Relaxed crystal structures

Ho3N2Se (P-3m1), relaxed in r2SCAN:
{"group": "P-3m1", "cell": {"a": 3.563, "c": 9.244}, "sites": [["Ho", "1a", 0, 0, 0], ["Ho", "2d", "1/3", "2/3", 0.7151], ["N", "2d", "1/3", "2/3", 0.1556], ["Se", "1b", 0, 0, 0.5]]}

Th2Sb3Se (P4mm), relaxed in r2SCAN:
{"group": "P4mm", "cell": {"a": 4.347, "c": 9.068}, "sites": [["Th", "1a", 0, 0, 0], ["Th", "1b", 0.5, 0.5, 0.4378], ["Sb", "1a", 0, 0, 0.3495], ["Sb", "2c", 0.5, 0, 0.7217], ["Se", "1b", 0.5, 0.5, 0.084]]}

Y3Bi2Se (P-3m1), relaxed in r2SCAN:
{"group": "P-3m1", "cell": {"a": 4.347, "c": 10.606}, "sites": [["Y", "1a", 0, 0, 0], ["Y", "2d", "1/3", "2/3", 0.3492], ["Bi", "2d", "1/3", "2/3", 0.8246], ["Se", "1b", 0, 0, 0.5]]}

Tb3P2Se (P-3m1), relaxed in r2SCAN:
{"group": "P-3m1", "cell": {"a": 4.04, "c": 9.972}, "sites": [["Tb", "1a", 0, 0, 0], ["Tb", "2d", "1/3", "2/3", 0.3146], ["P", "2d", "1/3", "2/3", 0.8348], ["Se", "1b", 0, 0, 0.5]]}

Ho3O2Se (P-3m1), relaxed in r2SCAN:
{"group": "P-3m1", "cell": {"a": 3.544, "c": 9.144}, "sites": [["Ho", "1a", 0, 0, 0], ["Ho", "2d", "1/3", "2/3", 0.7124], ["O", "2d", "1/3", "2/3", 0.1337], ["Se", "1b", 0, 0, 0.5]]}

Sc3Sb2Se (P-3m1), relaxed in r2SCAN:
{"group": "P-3m1", "cell": {"a": 4.054, "c": 9.994}, "sites": [["Sc", "1a", 0, 0, 0], ["Sc", "2d", "1/3", "2/3", 0.3453], ["Sb", "2d", "1/3", "2/3", 0.8265], ["Se", "1b", 0, 0, 0.5]]}
